Relaxed structures: Fm-3m Al(111) on P63/mmc Lu(0001)

19 cells of Al(111) on 12 of Lu(0001), with [5-3-2] along [1-100]; the film is strained by −1.1% and −1.1% in the plane and +1.1% along its normal. The learned potential PET-MAD placed the film on the substrate, for up to three pairs of terminations. DFT then relaxed up to 6 Å on each side of the interface, with the rest of the substrate held and the rest of the film rigid, and the same atoms of each slab alone.

The interface (Al114Lu60), relaxed in r2SCAN+rVV10:
174
Lattice="0 12.1238 0 -10.4995 -6.0619 0 0 0 38.4" pbc="T T F"
Lu -7.003 -2.031 6.733
Lu -8.753 1 6.733
Lu -5.253 1 6.733
Lu -1.753 1 6.733
Lu -7.003 4.031 6.733
Lu -3.503 4.031 6.733
Lu -0.003 4.031 6.733
Lu -8.753 7.061 6.733
Lu -5.253 7.061 6.733
Lu -1.753 7.061 6.733
Lu -3.503 10.093 6.733
Lu -0.003 10.092 6.733
Lu -7.002 -4.041 9.359
Lu -8.752 -1.01 9.359
Lu -5.252 -1.01 9.359
Lu -1.752 -1.01 9.359
Lu -7.002 2.021 9.359
Lu -3.502 2.021 9.359
Lu -0.003 2.021 9.359
Lu -8.752 5.052 9.359
Lu -5.252 5.052 9.359
Lu -1.752 5.052 9.359
Lu -3.502 8.083 9.359
Lu -0.003 8.083 9.359
Lu -8.75 -5.052 12.073
Lu -7 -2.021 12.073
Lu -3.5 -2.021 12.073
Lu -8.75 1.01 12.073
Lu -5.25 1.01 12.073
Lu -1.75 1.01 12.073
Lu -7 4.041 12.073
Lu -3.5 4.041 12.073
Lu 0 4.041 12.073
Lu -5.25 7.072 12.073
Lu -1.75 7.072 12.073
Lu 0 10.103 12.073
Lu -6.984 -4.032 14.737
Lu -10.485 2.018 14.737
Lu -8.731 5.035 14.739
Lu -3.492 8.1 14.747
Lu -8.752 -1.017 14.75
Lu -5.236 -0.988 14.842
Lu -1.738 -1.004 14.781
Lu -6.971 1.996 14.83
Lu -0.006 2.011 14.759
Lu -1.762 5.039 14.761
Lu -5.24 5.051 14.781
Lu -3.508 2.012 14.865
Lu -10.469 4.015 17.446
Lu -8.722 7.063 17.411
Lu -1.739 7.081 17.413
Lu -7.06 -2.062 17.471
Lu -10.493 -2.02 17.455
Lu -8.822 0.985 17.474
Lu -1.665 0.99 17.543
Lu -7.033 4.087 17.483
Lu -5.234 7.112 17.458
Lu -3.454 10.036 17.519
Lu -3.493 4.13 17.566
Lu -5.272 0.976 17.756
Al -10.14 -4.292 19.908
Al -7.192 -4.098 19.87
Al -8.435 5.393 19.911
Al -0.118 6.37 19.916
Al -1.705 8.768 19.916
Al -8.873 -1.85 19.98
Al -9.419 2.802 19.973
Al -1.386 3.912 20.036
Al -5.68 5.641 19.966
Al -2.98 6.122 19.968
Al -4.431 8.438 20.02
Al -0.69 11.347 20.019
Al -5.996 -1.487 20.098
Al -7.7 0.587 20.128
Al -3.36 -1.065 20.207
Al -6.705 3.066 20.164
Al -2.406 1.423 20.289
Al -4.071 3.496 20.311
Al -5.049 0.999 20.558
Al -10.212 -2.823 22.339
Al -9.655 4.528 22.333
Al -1.388 5.49 22.337
Al -8.558 7.08 22.292
Al -5.821 7.396 22.331
Al -3.037 7.724 22.335
Al -0.275 8.021 22.312
Al -7.466 -2.534 22.356
Al -4.701 -2.196 22.421
Al -9.138 -0.298 22.356
Al -0.778 0.705 22.413
Al -8.033 2.272 22.412
Al -6.928 4.865 22.379
Al -4.167 5.211 22.415
Al -1.898 10.256 22.384
Al -6.406 -0.006 22.523
Al -2.469 2.958 22.477
Al -3.541 0.352 22.552
Al -5.279 2.649 22.558
Al -8.774 -3.458 24.722
Al -6.011 -3.139 24.722
Al -10.432 -1.224 24.722
Al -7.669 -0.905 24.722
Al -4.906 -0.586 24.722
Al -2.143 -0.267 24.722
Al -9.327 1.328 24.722
Al -6.564 1.647 24.722
Al -3.801 1.966 24.722
Al -1.038 2.285 24.722
Al -8.222 3.88 24.722
Al -5.459 4.2 24.722
Al -2.696 4.518 24.722
Al -9.88 6.114 24.722
Al -7.117 6.433 24.722
Al -4.354 6.752 24.722
Al -1.591 7.071 24.722
Al -3.248 9.304 24.722
Al -0.485 9.623 24.722
Al -10.064 -4.415 27.044
Al -7.301 -4.096 27.044
Al -8.959 -1.862 27.044
Al -6.196 -1.543 27.044
Al -3.433 -1.224 27.044
Al -7.853 0.69 27.044
Al -5.09 1.009 27.044
Al -2.327 1.328 27.044
Al -9.511 2.923 27.044
Al -6.748 3.242 27.044
Al -3.985 3.561 27.044
Al -1.222 3.88 27.044
Al -8.406 5.476 27.044
Al -5.643 5.795 27.044
Al -2.88 6.114 27.044
Al -0.117 6.433 27.044
Al -4.538 8.347 27.044
Al -1.775 8.666 27.044
Al -0.67 11.219 27.044
Al -10.245 -2.824 29.358
Al -7.482 -2.505 29.358
Al -4.72 -2.186 29.358
Al -9.14 -0.272 29.358
Al -6.377 0.048 29.358
Al -3.614 0.367 29.358
Al -0.851 0.686 29.358
Al -8.035 2.281 29.358
Al -5.272 2.6 29.358
Al -2.509 2.919 29.358
Al -9.693 4.514 29.358
Al -6.93 4.833 29.358
Al -4.167 5.152 29.358
Al -1.404 5.471 29.358
Al -8.588 7.067 29.358
Al -5.825 7.386 29.358
Al -3.062 7.705 29.358
Al -0.299 8.024 29.358
Al -1.956 10.257 29.358
Al -8.775 -3.468 31.692
Al -6.012 -3.149 31.692
Al -10.433 -1.235 31.692
Al -7.67 -0.916 31.692
Al -4.907 -0.597 31.692
Al -2.144 -0.278 31.692
Al -9.328 1.317 31.692
Al -6.565 1.636 31.692
Al -3.802 1.955 31.692
Al -1.038 2.274 31.692
Al -8.222 3.87 31.692
Al -5.459 4.189 31.692
Al -2.696 4.508 31.692
Al -9.88 6.103 31.692
Al -7.117 6.422 31.692
Al -4.354 6.741 31.692
Al -1.591 7.06 31.692
Al -3.249 9.293 31.692
Al -0.486 9.613 31.692

The strained slab of Fm-3m Al(111) alone (Al114), relaxed in r2SCAN+rVV10:
114
Lattice="0 12.1238 0 -10.4995 -6.0619 0 0 0 25.6" pbc="T T F"
Al -10.05 -4.407 6.991
Al -7.287 -4.088 6.991
Al -8.944 -1.854 6.991
Al -6.181 -1.535 6.991
Al -3.418 -1.216 6.991
Al -7.839 0.698 6.991
Al -5.076 1.017 6.991
Al -2.313 1.336 6.991
Al -9.497 2.932 6.991
Al -6.734 3.251 6.991
Al -3.971 3.57 6.991
Al -1.208 3.889 6.991
Al -8.392 5.484 6.991
Al -5.629 5.803 6.991
Al -2.866 6.122 6.991
Al -0.103 6.441 6.991
Al -4.524 8.355 6.991
Al -1.761 8.674 6.991
Al -0.655 11.227 6.991
Al -10.231 -2.813 9.325
Al -7.468 -2.494 9.325
Al -4.705 -2.175 9.325
Al -9.126 -0.261 9.325
Al -6.363 0.058 9.325
Al -3.6 0.377 9.325
Al -0.837 0.696 9.325
Al -8.021 2.291 9.325
Al -5.258 2.61 9.325
Al -2.495 2.929 9.325
Al -9.679 4.525 9.325
Al -6.916 4.844 9.325
Al -4.153 5.163 9.325
Al -1.389 5.482 9.325
Al -8.573 7.077 9.325
Al -5.81 7.396 9.325
Al -3.047 7.715 9.325
Al -0.284 8.034 9.325
Al -1.942 10.267 9.325
Al -8.76 -3.45 11.64
Al -5.997 -3.131 11.64
Al -10.418 -1.217 11.64
Al -7.655 -0.898 11.64
Al -4.892 -0.578 11.64
Al -2.129 -0.26 11.64
Al -9.313 1.336 11.64
Al -6.55 1.655 11.64
Al -3.787 1.974 11.64
Al -1.024 2.293 11.64
Al -8.207 3.888 11.64
Al -5.444 4.207 11.64
Al -2.681 4.526 11.64
Al -9.865 6.121 11.64
Al -7.102 6.44 11.64
Al -4.339 6.76 11.64
Al -1.576 7.079 11.64
Al -3.234 9.312 11.64
Al -0.471 9.631 11.64
Al -10.049 -4.407 13.961
Al -7.286 -4.088 13.961
Al -8.944 -1.855 13.961
Al -6.181 -1.536 13.961
Al -3.418 -1.217 13.961
Al -7.839 0.698 13.961
Al -5.076 1.017 13.961
Al -2.313 1.336 13.961
Al -9.497 2.931 13.961
Al -6.734 3.25 13.961
Al -3.971 3.569 13.961
Al -1.208 3.888 13.961
Al -8.392 5.483 13.961
Al -5.628 5.802 13.961
Al -2.865 6.121 13.961
Al -0.103 6.441 13.961
Al -4.523 8.355 13.961
Al -1.76 8.674 13.961
Al -0.655 11.226 13.961
Al -10.231 -2.816 16.275
Al -7.468 -2.497 16.275
Al -4.705 -2.178 16.275
Al -9.126 -0.264 16.275
Al -6.363 0.055 16.275
Al -3.6 0.374 16.275
Al -0.837 0.693 16.275
Al -8.021 2.289 16.275
Al -5.258 2.608 16.275
Al -2.495 2.927 16.275
Al -9.678 4.522 16.275
Al -6.915 4.841 16.275
Al -4.152 5.16 16.275
Al -1.389 5.479 16.275
Al -8.573 7.074 16.275
Al -5.81 7.393 16.275
Al -3.047 7.712 16.275
Al -0.284 8.031 16.275
Al -1.942 10.265 16.275
Al -8.761 -3.461 18.609
Al -5.998 -3.142 18.609
Al -10.418 -1.227 18.609
Al -7.655 -0.908 18.609
Al -4.892 -0.589 18.609
Al -2.129 -0.27 18.609
Al -9.313 1.325 18.609
Al -6.55 1.644 18.609
Al -3.787 1.963 18.609
Al -1.024 2.282 18.609
Al -8.208 3.877 18.609
Al -5.445 4.196 18.609
Al -2.682 4.515 18.609
Al -9.866 6.111 18.609
Al -7.103 6.43 18.609
Al -4.34 6.749 18.609
Al -1.577 7.068 18.609
Al -3.235 9.301 18.609
Al -0.471 9.62 18.609
